Relaxed point defects in BaCaGa4O8 (Imm2)

Each is one defect in a periodic cell, named by the atoms that it adds and removes. Nearby atoms may have rearranged, and its site needn't be the most stable one. Unless it was free, the lattice is the bulk crystal's, which may come from another functional.

O in place of one Ba atom (Ba3Ca4Ga16O33, charge -1, atomic moments summing to 0.9 μB), loosely relaxed in r2SCAN:
56
Lattice="8.2367 0 -5.1586 -8.2367 0 -5.1586 0 9.1856 -5.1586" pbc="T T T"
Ga 2.376 7.624 -13.101
Ga -2.384 7.672 -13.086
O 1.635 6.1 -12.358
O 1.758 9.175 -12.36
O -1.64 6.149 -12.344
Ca 4.127 9.166 -10.67
Ga 1.697 2.993 -10.525
Ga -1.725 3.075 -10.458
Ga -1.659 6.141 -10.507
Ga 1.743 6.103 -10.51
Ba 0.099 9.172 -10.272
O 2.569 4.557 -9.973
O 0.002 3.233 -9.895
O -2.535 4.656 -9.883
O 0.038 6.28 -9.798
O -5.644 7.601 -9.752
O 2.498 7.623 -9.789
O 5.67 7.562 -9.744
O -2.372 7.694 -9.717
Ca 0.047 4.607 -8.065
Ga -2.386 1.51 -7.951
Ga 2.42 1.518 -7.96
Ga -2.487 7.359 -7.945
Ga 2.405 7.655 -7.941
Ba 4.084 4.714 -7.664
Ba -4.168 4.484 -7.64
O 1.54 9.184 -7.488
O 4.178 1.514 -7.307
O -4.115 1.615 -7.255
O -1.672 0.002 -7.201
O -1.624 3.047 -7.247
O -6.558 3.057 -7.222
O 1.724 3.065 -7.213
O 6.478 3.247 -7.157
O -1.681 5.946 -7.154
O 1.691 6.117 -7.203
O -4.141 7.429 -7.22
O 4.119 7.57 -7.239
O -1.818 8.826 -6.841
Ca -4.105 0.007 -5.505
Ga -1.645 3.078 -5.414
Ga 1.755 3.071 -5.358
Ga -1.683 6.132 -5.3
Ga 1.715 6.182 -5.348
O 2.573 4.613 -4.804
O -2.428 1.558 -4.67
O 0.037 2.912 -4.673
O -2.501 4.551 -4.738
O 0.025 5.994 -4.686
O 2.503 1.545 -4.646
O -5.673 1.569 -4.616
O 5.675 1.607 -4.61
Ga -2.443 1.824 -2.875
Ca 0.01 4.57 -2.893
Ga 2.411 1.523 -2.795
O -1.104 0.429 -2.566

O in place of one Ba atom (Ba3Ca4Ga16O33, charge -3, atomic moments summing to 0.9 μB), loosely relaxed in r2SCAN:
56
Lattice="8.2367 0 -5.1586 -8.2367 0 -5.1586 0 9.1856 -5.1586" pbc="T T T"
Ga -2.321 7.794 -13.216
O -1.49 6.238 -12.494
O 1.749 6.1 -12.385
O 1.741 9.181 -12.374
O -1.705 9.177 -12.093
Ga -1.64 6.285 -10.66
Ca 4.115 9.158 -10.67
Ga -1.718 3.195 -10.597
Ga 1.71 2.993 -10.524
Ga 1.761 6.137 -10.542
O -2.574 4.794 -10.197
O -0.02 3.204 -9.94
O 2.458 4.579 -9.873
O 0.039 6.286 -9.875
O -5.655 7.606 -9.772
O -2.41 7.69 -9.775
O 2.465 7.655 -9.779
O -2.93 2.211 -9.67
O 5.34 7.027 -9.687
Ca 0.138 4.623 -8.126
Ga -2.316 1.414 -8.03
Ga 2.471 1.522 -7.939
Ba -3.944 4.472 -7.857
Ba 4.297 4.743 -7.884
Ga -2.339 7.64 -7.939
Ga -5.77 7.657 -7.947
Ga 2.502 7.661 -7.923
O -1.472 9.175 -7.48
O 4.194 1.568 -7.266
O -1.465 2.948 -7.323
O 6.609 3.118 -7.29
O -1.611 6.062 -7.292
O -4.049 7.547 -7.266
O -4.026 1.65 -7.218
O -6.472 3.078 -7.212
O 1.774 3.089 -7.219
O 1.766 6.112 -7.212
O 4.205 7.562 -7.242
Ca -3.986 0.002 -5.533
Ga -1.633 2.916 -5.489
Ga 1.775 3.049 -5.375
Ga -1.714 6.006 -5.44
Ga 1.712 6.188 -5.364
O -2.575 4.405 -5.044
Ba 0.068 0.003 -4.88
O -0.016 5.981 -4.779
O 0.048 2.905 -4.712
O 2.466 4.61 -4.706
O -2.395 1.497 -4.616
O 2.475 1.524 -4.622
O -5.652 1.585 -4.605
O 6.02 0.08 -4.3
Ca 0.133 4.563 -2.967
Ga -2.335 1.528 -2.778
Ga 2.517 1.536 -2.766
O 1.67 0.009 -2.278

O in place of one Ba atom (Ba3Ca4Ga16O33, charge +1, atomic moments summing to 0.9 μB), loosely relaxed in r2SCAN:
56
Lattice="8.2367 0 -5.1586 -8.2367 0 -5.1586 0 9.1856 -5.1586" pbc="T T T"
O -1.762 6.146 -12.37
O 1.771 6.147 -12.369
O -1.837 9.182 -12.322
O 1.841 9.181 -12.325
Ca -4.019 9.175 -10.623
Ca 4.024 9.176 -10.624
Ga -1.755 6.054 -10.54
Ga 1.766 6.051 -10.54
Ga -1.762 3.037 -10.447
Ga 1.772 3.037 -10.447
O 2.668 4.576 -9.95
O -2.653 4.577 -9.948
O 0.005 5.695 -9.946
O 0.005 3.336 -9.819
O -5.571 7.606 -9.771
O 5.581 7.606 -9.772
O -2.203 7.656 -9.75
O 2.213 7.655 -9.751
Ga -5.73 7.679 -7.957
Ga 5.739 7.679 -7.957
Ga -2.498 1.516 -7.924
Ga 2.503 1.515 -7.924
Ca 0.004 4.54 -7.857
Ga -2.276 7.559 -7.926
Ga 2.286 7.559 -7.928
Ba -4.115 4.613 -7.631
Ba 4.112 4.611 -7.623
O -3.966 7.68 -7.287
O 3.975 7.676 -7.286
O -4.242 1.565 -7.234
O 4.247 1.568 -7.233
O -1.74 3.039 -7.194
O 1.742 3.038 -7.194
O -6.635 3.106 -7.124
O 6.642 3.107 -7.125
O -1.588 6.096 -7.122
O 1.591 6.1 -7.124
Ba 0.008 0.113 -5.304
Ga -1.722 3.091 -5.341
Ga 1.731 3.092 -5.342
Ga -1.68 6.193 -5.256
Ga 1.69 6.194 -5.258
O 0.004 2.987 -4.696
O -2.527 4.611 -4.737
O 2.539 4.612 -4.744
O -5.697 1.548 -4.594
O -2.397 1.526 -4.587
O 2.404 1.527 -4.588
O 5.704 1.549 -4.595
O 0.005 6.115 -4.581
Ca 0.004 4.624 -2.873
Ga -2.318 1.66 -2.777
Ga 2.324 1.661 -2.777
O -1.17 0.028 -2.474
O 1.178 0.028 -2.473
O 0.005 0.04 -1.609

O in place of one Ca atom (Ba4Ca3Ga16O33, charge -2), loosely relaxed in r2SCAN:
56
Lattice="8.2367 0 -5.1586 -8.2367 0 -5.1586 0 9.1856 -5.1586" pbc="T T T"
Ga -2.373 7.665 -13.054
Ga 2.355 7.665 -13.062
O 1.671 6.13 -12.311
O -1.61 6.152 -12.332
O 0.147 2.776 -10.563
Ga 1.983 3.083 -10.582
Ca -4.111 9.137 -10.598
Ca 4.087 9.175 -10.608
Ga -1.804 3.088 -10.462
Ga -1.679 6.157 -10.468
Ga 1.707 6.147 -10.435
Ba -0.014 0.037 -10.154
O -2.653 4.655 -10.058
O 2.672 4.643 -10
O 0.01 6.449 -9.887
O -5.826 7.686 -9.752
O -2.481 7.674 -9.741
O 2.5 7.675 -9.725
O 5.781 7.7 -9.744
O -0.347 2.8 -9.105
Ga -2.409 1.513 -7.98
Ga 2.428 1.543 -7.9
Ga -2.409 7.715 -7.888
Ga 2.439 7.689 -7.871
Ba -4.066 4.76 -7.745
Ba 4.091 4.671 -7.607
O -1.481 0.02 -7.408
O 1.518 0.028 -7.375
O -4.126 1.158 -7.407
O 4.145 1.425 -7.272
O -6.279 3.128 -7.278
O -4.156 7.644 -7.258
O 1.904 3.107 -7.165
O 6.445 3.141 -7.197
O 1.763 6.162 -7.168
O 4.165 7.508 -7.186
O -2.065 3.08 -7.13
O -1.802 6.178 -7.144
Ga 1.676 3.087 -5.376
Ga 1.662 6.157 -5.369
Ga -1.759 3.082 -5.348
Ga -1.72 6.159 -5.339
Ba -0.011 0.004 -5.049
O 2.37 1.509 -4.667
O 5.649 1.536 -4.677
O -0.034 2.977 -4.689
O 2.421 4.623 -4.683
O -5.704 1.548 -4.601
O -2.45 1.519 -4.609
O -2.471 4.627 -4.647
O -0.02 6.281 -4.627
Ca 0 4.622 -2.92
Ga 2.425 1.499 -2.83
Ga -2.389 1.563 -2.759
O -1.503 0.042 -2.209
O 1.517 0.021 -2.196

O in place of one Ca atom (Ba4Ca3Ga16O33, charge -4), loosely relaxed in r2SCAN:
56
Lattice="8.2367 0 -5.1586 -8.2367 0 -5.1586 0 9.1856 -5.1586" pbc="T T T"
Ga -2.39 7.658 -13.02
Ga 2.383 7.668 -13.034
O 1.72 6.14 -12.307
O -1.658 6.156 -12.304
O 0.019 4.591 -10.815
Ca -4.119 9.16 -10.608
Ga -1.483 3.173 -10.403
Ga 1.498 3.16 -10.406
Ga -1.465 6.018 -10.407
Ga 1.514 6.011 -10.403
O -2.585 4.603 -9.914
O 2.609 4.578 -9.91
O -2.522 7.58 -9.822
O 2.577 7.565 -9.822
O 0.002 2.318 -9.665
O 0.025 6.864 -9.665
O -5.828 7.658 -9.74
O 5.82 7.678 -9.727
Ga -2.401 1.547 -7.997
Ga 2.4 1.558 -7.996
Ga -2.392 7.641 -7.993
Ga 2.405 7.616 -7.996
Ba -4.097 4.593 -7.59
Ba 4.1 4.594 -7.554
O -1.535 0.032 -7.384
O 1.53 0.038 -7.39
O 1.532 9.133 -7.393
O -1.538 9.16 -7.371
O -4.124 1.402 -7.31
O 4.114 1.544 -7.259
O 4.119 7.631 -7.253
O -4.117 7.767 -7.312
O -6.531 3.028 -7.15
O 6.563 3.038 -7.144
O -1.885 3.059 -7.123
O 1.813 3.061 -7.148
O -1.873 6.126 -7.125
O 1.819 6.112 -7.147
Ca 4.12 0.015 -5.454
Ga -1.733 3.064 -5.317
Ga 1.698 3.062 -5.342
Ga -1.729 6.117 -5.318
Ga 1.7 6.112 -5.342
Ba -0.009 0.093 -5.117
Ba 0.003 9.082 -5.12
O -5.69 1.592 -4.666
O 5.689 1.62 -4.664
O -0.012 2.997 -4.65
O -2.524 4.593 -4.653
O 2.517 4.586 -4.692
O -2.425 1.507 -4.567
O 2.402 1.512 -4.587
O -0.008 6.182 -4.649
Ca 0.004 4.59 -2.785
Ga -2.393 1.529 -2.702
Ga 2.38 1.506 -2.722

O in place of one Ca atom (Ba4Ca3Ga16O33, charge -1, atomic moments summing to 0.9 μB), loosely relaxed in r2SCAN:
56
Lattice="8.2367 0 -5.1586 -8.2367 0 -5.1586 0 9.1856 -5.1586" pbc="T T T"
Ga -2.377 7.679 -13.073
Ga 2.34 7.67 -13.128
O 1.691 6.114 -12.392
O -1.658 6.145 -12.348
Ga 1.941 3.073 -10.56
Ca -4.072 9.146 -10.645
Ga -1.827 3.103 -10.483
Ga 1.74 6.147 -10.521
Ga -1.659 6.157 -10.485
Ba 0.009 9.181 -10.23
O 2.711 4.631 -10.082
O -2.629 4.65 -10.038
O 0.071 3.001 -9.85
O 0.045 6.383 -9.934
O -5.809 7.677 -9.819
O -2.447 7.668 -9.756
O 2.533 7.673 -9.814
O 5.812 7.72 -9.759
O 0.098 2.258 -8.686
Ga 2.43 1.523 -7.953
Ga 2.428 7.677 -7.965
Ga -2.452 1.552 -7.884
Ga -2.445 7.688 -7.909
Ba -4.135 4.684 -7.759
Ba 4.065 4.657 -7.622
O 1.46 9.178 -7.476
O 1.518 0.028 -7.407
O -1.596 0.039 -7.287
O -4.208 1.399 -7.339
O 4.142 7.595 -7.254
O -4.186 7.781 -7.323
O 4.143 1.678 -7.23
O -6.587 3.06 -7.209
O 1.777 3.086 -7.245
O 1.788 6.145 -7.237
O 6.674 3.047 -7.131
O -2.063 3.144 -7.108
O -1.922 6.135 -7.142
Ca 4.132 0.038 -5.483
Ga 1.657 3.075 -5.42
Ga 1.687 6.147 -5.435
Ga -1.755 3.089 -5.335
Ga -1.738 6.15 -5.347
Ba 0.011 9.104 -5.135
O 2.453 4.602 -4.779
O -5.701 1.525 -4.656
O 2.42 1.552 -4.679
O -0.025 2.944 -4.709
O -0.005 6.306 -4.716
O -2.451 1.533 -4.582
O 5.821 1.555 -4.588
O -2.379 4.627 -4.535
Ca -0.046 4.649 -2.995
Ga 2.336 1.526 -2.837
Ga -2.385 1.573 -2.748
O -1.595 0.023 -2.155

O in place of one Ca atom (Ba4Ca3Ga16O33, charge -3, atomic moments summing to 0.9 μB), loosely relaxed in r2SCAN:
56
Lattice="8.2367 0 -5.1586 -8.2367 0 -5.1586 0 9.1856 -5.1586" pbc="T T T"
Ba -0.001 9.097 -15.409
Ga -2.377 7.653 -13.031
Ga 2.371 7.661 -13.045
O -1.673 6.131 -12.307
O 1.709 6.125 -12.311
O 0.01 4.585 -10.718
Ca -4.117 9.166 -10.596
Ga -1.6 3.131 -10.424
Ga 1.625 3.127 -10.423
Ga -1.594 6.05 -10.421
Ga 1.622 6.051 -10.423
O -2.648 4.592 -9.965
O 2.667 4.589 -9.962
O 0.012 2.427 -9.819
O 0.015 6.757 -9.816
O -2.524 7.597 -9.783
O 2.552 7.602 -9.787
O -5.825 7.662 -9.745
O 5.813 7.673 -9.731
Ga 2.427 7.64 -7.952
Ga -2.424 1.531 -7.949
Ga 2.427 1.539 -7.95
Ga -2.421 7.65 -7.948
Ba -4.101 4.592 -7.616
Ba 4.097 4.592 -7.574
O -1.529 0.022 -7.369
O 1.524 0.029 -7.38
O 1.523 9.15 -7.382
O -1.531 9.161 -7.365
O -4.144 1.429 -7.275
O -4.143 7.745 -7.277
O 4.139 1.528 -7.239
O -6.526 3.051 -7.153
O 1.824 3.06 -7.155
O 6.558 3.051 -7.151
O 1.825 6.119 -7.156
O 4.14 7.648 -7.237
O -1.875 3.061 -7.134
O -1.872 6.121 -7.133
Ca 4.121 0.01 -5.439
Ga -1.723 3.064 -5.327
Ga 1.699 3.065 -5.347
Ga -1.723 6.115 -5.325
Ga 1.697 6.114 -5.348
Ba -0.004 0.081 -5.093
O 2.485 4.59 -4.671
O -2.425 1.507 -4.575
O 2.412 1.515 -4.589
O -5.69 1.573 -4.627
O 5.709 1.585 -4.625
O -0.007 2.967 -4.65
O -2.488 4.589 -4.635
O -0.007 6.213 -4.648
Ca 0.003 4.589 -2.812
Ga -2.379 1.529 -2.717
Ga 2.373 1.517 -2.731

O in place of one Ca atom (Ba4Ca3Ga16O33, charge +1, atomic moments summing to 0.9 μB), loosely relaxed in r2SCAN:
56
Lattice="8.2367 0 -5.1586 -8.2367 0 -5.1586 0 9.1856 -5.1586" pbc="T T T"
Ba -0.006 9.088 -15.405
Ga -2.348 7.624 -13.11
Ga 2.352 7.62 -13.098
O -1.511 9.159 -12.547
O 1.534 9.155 -12.509
O -1.632 6.116 -12.331
O 1.61 6.123 -12.32
Ca -4.134 9.177 -10.608
Ca 4.105 9.159 -10.604
Ga -1.871 3.079 -10.52
Ga 1.843 3.078 -10.512
Ga -1.875 6.077 -10.52
Ga 1.841 6.075 -10.509
O -2.815 4.577 -10.096
O 2.782 4.577 -10.088
O -0.015 3.408 -9.895
O -0.018 5.746 -9.897
O -5.754 7.628 -9.775
O 5.746 7.624 -9.789
O -2.352 7.66 -9.77
O 2.32 7.655 -9.754
O -0.02 4.576 -9.021
Ga -2.428 1.469 -7.911
Ga 2.426 1.468 -7.899
Ga -2.427 7.68 -7.91
Ga 2.424 7.675 -7.897
Ba -4.109 4.571 -7.693
Ba 4.117 4.574 -7.722
O -1.509 9.176 -7.39
O -4.159 1.509 -7.262
O 4.167 1.452 -7.284
O -4.159 7.653 -7.264
O 4.166 7.7 -7.284
O 1.536 9.177 -7.346
O -6.63 3.024 -7.162
O -1.855 3.047 -7.211
O 6.607 3.035 -7.172
O 1.889 3.052 -7.186
O -1.862 6.1 -7.21
O 1.886 6.091 -7.188
Ga -1.705 3.034 -5.393
Ga 1.708 3.034 -5.373
Ga -1.706 6.114 -5.392
Ga 1.706 6.112 -5.375
Ba -0.006 0.061 -5.089
O -0.004 2.81 -4.725
O -0.005 6.338 -4.726
O -5.915 1.498 -4.597
O -2.493 1.527 -4.631
O 2.483 1.518 -4.614
O 5.887 1.495 -4.613
O -2.358 4.574 -4.643
O 2.313 4.574 -4.58
Ca 0.009 4.575 -3.014
Ga -2.345 1.527 -2.794
Ga 2.352 1.526 -2.778

O in place of one Ga atom (Ba4Ca4Ga15O33, charge +1, atomic moments summing to 1.7 μB), loosely relaxed in r2SCAN:
56
Lattice="8.2367 0 -5.1586 -8.2367 0 -5.1586 0 9.1856 -5.1586" pbc="T T T"
O 1.522 9.18 -12.602
O 1.642 6.121 -12.392
O -1.689 6.115 -12.349
Ca 4.27 9.104 -10.74
Ga -1.7 3.063 -10.504
Ga 1.739 3.105 -10.487
Ga -1.698 6.14 -10.505
Ga 1.757 6.162 -10.544
Ba 0.023 0.034 -10.256
Ba -0.002 9.108 -10.337
O 2.623 4.636 -9.967
O -2.494 4.605 -9.884
O 0.035 6.23 -9.865
O 2.481 7.734 -9.855
O 0.018 3.018 -9.838
O 5.875 7.623 -9.775
O -5.811 7.707 -9.844
O -2.426 7.674 -9.776
Ca -0.058 4.663 -8.103
Ga -2.429 1.541 -7.961
Ga 2.403 1.504 -7.974
Ga -5.863 7.636 -7.991
Ga 2.392 7.69 -8.003
Ga -2.424 7.615 -7.935
Ga 5.813 7.636 -7.929
Ba -4.127 4.602 -7.622
Ba 4.097 4.564 -7.594
O 1.645 3.136 -7.505
O -4.18 1.619 -7.365
O -1.661 0.007 -7.318
O 4.091 1.579 -7.263
O 1.647 6.162 -7.283
O -4.156 7.518 -7.299
O 4.087 7.599 -7.286
O -1.662 3.045 -7.178
O 6.561 3.053 -7.193
O -6.579 3.164 -7.184
O -1.714 6.082 -7.181
O -1.716 9.149 -7.211
Ca -4.08 0.002 -5.536
Ga -1.694 2.992 -5.36
Ga 1.765 6.154 -5.448
Ga -1.646 6.089 -5.34
O 1.416 2.859 -5.134
O 2.877 4.75 -4.91
O -5.754 1.538 -4.679
O 2.162 1.737 -4.686
O 0.091 6.025 -4.733
O -2.368 1.479 -4.594
O 5.803 1.52 -4.64
O -2.338 4.527 -4.64
O 0.105 2.732 -4.532
Ca -0.046 4.614 -2.883
Ga 2.302 1.626 -2.751
Ga -2.414 1.519 -2.74
O 1.497 0.044 -2.335

O in place of one Ga atom (Ba4Ca4Ga15O33, charge +3), loosely relaxed in r2SCAN:
56
Lattice="8.2367 0 -5.1586 -8.2367 0 -5.1586 0 9.1856 -5.1586" pbc="T T T"
Ga -2.46 7.666 -13.037
O 1.48 9.122 -12.764
O 1.69 6.059 -12.423
O -1.729 6.132 -12.306
Ca -3.942 9.108 -10.714
Ca 4.289 9.133 -10.732
Ga 1.85 6.132 -10.582
Ga 2.024 3.066 -10.549
Ga -1.617 6.166 -10.483
Ga -1.676 3.04 -10.376
Ba 0.054 9.124 -10.354
O 2.835 4.626 -10.083
O 0.134 6.177 -9.902
O -5.595 7.398 -9.866
O 2.521 7.71 -9.875
O -2.298 1.489 -9.696
O -2.245 4.61 -9.682
O -2.307 7.685 -9.713
O 5.832 7.691 -9.707
O 0.329 2.912 -9.602
Ga 2.373 1.422 -8.163
O 0.91 2.755 -8.198
Ca -0.205 4.802 -8.078
Ga -5.855 7.574 -8.04
Ga 2.374 7.65 -8.028
Ga -2.469 1.557 -7.868
Ga -2.445 7.682 -7.887
Ba -4.126 4.636 -7.666
Ba 4.162 4.647 -7.686
O -4.248 1.653 -7.409
O 3.948 1.836 -7.306
O 1.664 6.049 -7.301
O 4.039 7.54 -7.276
O -4.18 7.59 -7.293
O -1.839 0.024 -7.098
O -6.709 3.103 -7.148
O -1.77 3.115 -7.131
O -1.756 6.159 -7.092
O 6.62 3.069 -7.031
Ga 1.658 6.08 -5.478
O 1.58 3.039 -5.255
Ga -1.712 3.053 -5.331
Ga -1.693 6.162 -5.26
Ba 0.028 9.124 -5.169
O -5.619 1.415 -4.837
O 2.297 4.277 -4.819
O 2.292 1.928 -4.734
O 0.052 6.26 -4.673
O 0.249 2.971 -4.623
O -2.251 1.54 -4.5
O -2.214 4.569 -4.492
Ca -0.065 4.695 -2.856
Ga -2.478 1.622 -2.67
Ga 2.239 1.606 -2.743
O 1.406 0.008 -2.489
O -1.895 0.057 -1.924

O in place of one Ga atom (Ba4Ca4Ga15O33, charge -1), loosely relaxed in r2SCAN:
56
Lattice="8.2367 0 -5.1586 -8.2367 0 -5.1586 0 9.1856 -5.1586" pbc="T T T"
Ga -2.367 7.651 -13.101
O -1.628 6.133 -12.361
O 1.666 6.142 -12.398
Ca -4.132 9.148 -10.718
Ga -1.766 3.092 -10.538
Ga -1.731 6.118 -10.511
Ga 1.71 6.086 -10.539
Ga 1.772 3.045 -10.252
Ba 0.007 0.099 -10.208
O 2.768 4.64 -10.19
O -2.701 4.61 -10.027
O -0.07 2.975 -9.864
O -0.004 5.982 -9.869
O -5.673 7.49 -9.768
O 2.358 7.619 -9.768
O -2.393 7.677 -9.788
O 5.738 7.7 -9.787
O 1.883 3.237 -8.068
Ga 2.48 1.539 -7.991
Ga -2.42 1.553 -7.952
Ca 0.028 4.523 -8.018
Ga -5.782 7.653 -7.934
Ga -2.375 7.656 -7.94
Ga 2.401 7.665 -7.925
Ba 4.09 4.59 -7.696
Ba -4.196 4.533 -7.538
O -1.555 0.024 -7.394
O 1.622 0.014 -7.386
O -1.478 9.173 -7.389
O 4.164 1.533 -7.25
O 4.142 7.55 -7.302
O -4.089 1.697 -7.198
O -1.625 3.057 -7.185
O 6.554 3.091 -7.242
O -1.676 6.102 -7.209
O 1.682 6.1 -7.195
O -4.081 7.579 -7.236
O 1.687 9.14 -7.131
O -6.59 3.038 -7.033
O 1.03 3.588 -5.542
Ca 4.031 0.044 -5.431
Ga -1.787 3.081 -5.363
Ga -1.763 6.19 -5.369
Ga 1.573 6.156 -5.374
Ba 0.152 0.142 -5.109
O -2.558 4.626 -4.8
O -5.758 1.343 -4.703
O 1.939 4.381 -4.741
O -2.37 1.529 -4.608
O 5.762 1.547 -4.639
O 0.011 3.039 -4.642
O -0.082 6.32 -4.63
O 2.413 1.247 -4.473
Ga -2.365 1.51 -2.752
Ca 0.063 4.603 -2.815
Ga 2.373 1.554 -2.716

O in place of one Ga atom (Ba4Ca4Ga15O33, charge -3), loosely relaxed in r2SCAN:
56
Lattice="8.2367 0 -5.1586 -8.2367 0 -5.1586 0 9.1856 -5.1586" pbc="T T T"
O -1.63 9.142 -12.509
O 1.603 6.179 -12.409
O -1.618 6.095 -12.333
Ca -4.094 9.11 -10.706
Ga 1.754 6.076 -10.562
Ca 4.058 9.168 -10.619
Ga -1.628 3.004 -10.519
Ga -1.62 6.079 -10.487
Ga 1.82 3.05 -10.34
O 2.796 4.616 -10.256
O -2.484 4.531 -9.971
O 0.035 2.876 -9.805
O 0.076 5.96 -9.811
O -2.367 7.601 -9.757
O 2.38 7.62 -9.782
O 5.705 7.607 -9.799
O -5.803 7.734 -9.849
Ga -2.464 1.483 -7.961
Ga 2.485 1.557 -8.002
O 1.904 3.246 -7.955
Ga 5.835 7.57 -7.965
Ga -5.854 7.665 -8.024
Ca 0.022 4.462 -7.911
Ga -2.394 7.602 -7.902
Ga 2.358 7.619 -7.923
Ba -4.214 4.559 -7.701
O 1.592 0.047 -7.408
O -1.53 9.137 -7.373
O -4.152 1.566 -7.254
O 4.106 7.523 -7.291
O -4.143 7.615 -7.312
O 1.559 9.156 -7.332
O 4.165 1.537 -7.227
O -1.783 3.018 -7.196
O 6.645 3 -7.212
O 1.592 6.136 -7.157
O -6.623 3.016 -7.12
Ba 3.98 4.536 -7.144
O -1.728 6.061 -7.144
O 0.127 4.308 -5.524
Ga -1.885 3.061 -5.353
Ga -1.637 6.079 -5.287
Ga 1.644 6.06 -5.281
Ba -8.151 0.029 -5.122
Ba 0.18 0.176 -5.142
O -0.05 2.97 -4.872
O -5.687 1.397 -4.721
O 2.839 4.87 -4.695
O 2.451 1.285 -4.592
O -2.429 1.462 -4.607
O 5.803 1.488 -4.648
O -2.465 4.592 -4.556
O -0.011 6.605 -4.547
Ca 0.039 4.545 -3.052
Ga -2.379 1.49 -2.756
Ga 2.352 1.546 -2.824

O in place of one Ga atom (Ba4Ca4Ga15O33, charge -5), loosely relaxed in r2SCAN:
56
Lattice="8.2367 0 -5.1586 -8.2367 0 -5.1586 0 9.1856 -5.1586" pbc="T T T"
O -1.502 9.136 -12.628
O -1.642 6.095 -12.332
O 1.494 6.257 -12.3
Ca -4.124 9.183 -10.719
Ca 4.089 9.177 -10.706
Ga -1.772 3.072 -10.491
Ga -1.698 6.109 -10.489
Ga 1.673 6.115 -10.496
Ga 1.756 3.033 -10.241
O 2.698 4.641 -10.163
O -2.622 4.612 -9.917
O 5.713 7.545 -9.875
O -5.733 7.645 -9.881
O -0.06 3.005 -9.833
O -2.401 7.676 -9.797
O -0.005 6.079 -9.738
O 2.433 7.595 -9.722
O -5.838 4.796 -9.352
Ga -5.86 7.589 -8.057
Ga 5.928 7.575 -8.051
Ga 2.593 1.505 -8.007
O 1.923 3.187 -8.002
Ga -2.417 1.486 -7.933
Ca 0.039 4.509 -7.875
Ga 2.446 7.622 -7.867
Ga -2.41 7.666 -7.932
Ba 4.154 4.553 -7.701
Ba -4.129 4.535 -7.462
O 1.719 0.011 -7.365
O 4.312 1.462 -7.388
O -4.145 1.558 -7.347
O -4.147 7.501 -7.319
O 4.205 7.594 -7.321
O 1.604 9.151 -7.339
O -1.633 2.964 -7.199
O -1.681 6.145 -7.218
O 6.457 3.166 -7.145
O 1.762 6.077 -7.129
O -6.551 2.969 -7.02
O -0.111 4.533 -5.587
Ga -1.5 3.124 -5.304
Ga -1.49 5.992 -5.342
Ga 1.556 5.984 -5.255
Ba -8.2 0.078 -5.189
Ba 0.177 0.064 -5.162
O -2.694 1.634 -4.812
O -5.807 1.337 -4.724
O 2.467 1.278 -4.658
O -2.597 4.583 -4.743
O 5.786 1.495 -4.635
O 0.003 6.793 -4.494
O -0.391 2.275 -4.004
Ca 0.312 4.374 -3.131
Ga -2.12 1.629 -3.023
Ga 2.335 1.562 -2.893
O -1.509 0.008 -2.292

O in place of one Ga atom (Ba4Ca4Ga15O33, charge +2, atomic moments summing to 0.8 μB), loosely relaxed in r2SCAN:
56
Lattice="8.2367 0 -5.1586 -8.2367 0 -5.1586 0 9.1856 -5.1586" pbc="T T T"
Ga -2.453 7.646 -13.026
O 1.454 9.161 -12.704
O 1.658 6.09 -12.43
O -1.711 6.114 -12.296
Ca -3.973 9.13 -10.714
Ca 4.268 9.155 -10.712
Ga 2.044 3.082 -10.581
Ga 1.849 6.156 -10.589
Ga -1.598 6.16 -10.472
Ga -1.633 3.028 -10.371
Ba 0.032 9.119 -10.337
O 2.817 4.647 -10.076
O 0.144 6.231 -9.875
O -5.751 7.668 -9.882
O 2.538 7.723 -9.873
O -2.287 1.49 -9.683
O 0.326 2.938 -9.665
O -2.167 4.598 -9.655
O -2.361 7.649 -9.703
O 5.875 7.668 -9.7
O 0.816 2.727 -8.236
Ga 2.336 1.453 -8.135
Ca -0.189 4.826 -8.044
Ga -5.893 7.621 -8.037
Ga 2.369 7.665 -8.025
Ga -2.466 1.553 -7.855
Ga -2.479 7.672 -7.874
Ba -4.14 4.636 -7.741
Ba 4.131 4.646 -7.597
O -4.255 1.622 -7.42
O 3.927 1.83 -7.284
O 1.635 6.111 -7.307
O 4.044 7.533 -7.272
O -4.215 7.601 -7.29
O -6.656 3.123 -7.188
O -1.839 0.013 -7.096
O -1.795 3.113 -7.102
O -1.782 6.155 -7.082
O 6.62 3.043 -7.031
Ga 1.793 6.116 -5.458
O 1.431 2.794 -5.285
Ga -1.693 3.017 -5.298
Ga -1.657 6.125 -5.252
Ba 0.053 9.109 -5.185
O 2.872 4.687 -4.984
O -5.611 1.463 -4.804
O 2.197 1.722 -4.744
O 0.112 6.132 -4.732
O 0.178 2.772 -4.582
O -2.353 1.522 -4.498
O -2.194 4.546 -4.462
Ca -0.061 4.642 -2.909
Ga 2.236 1.602 -2.811
Ga -2.508 1.612 -2.667
O 1.409 0.013 -2.446
O -1.914 0.047 -1.921
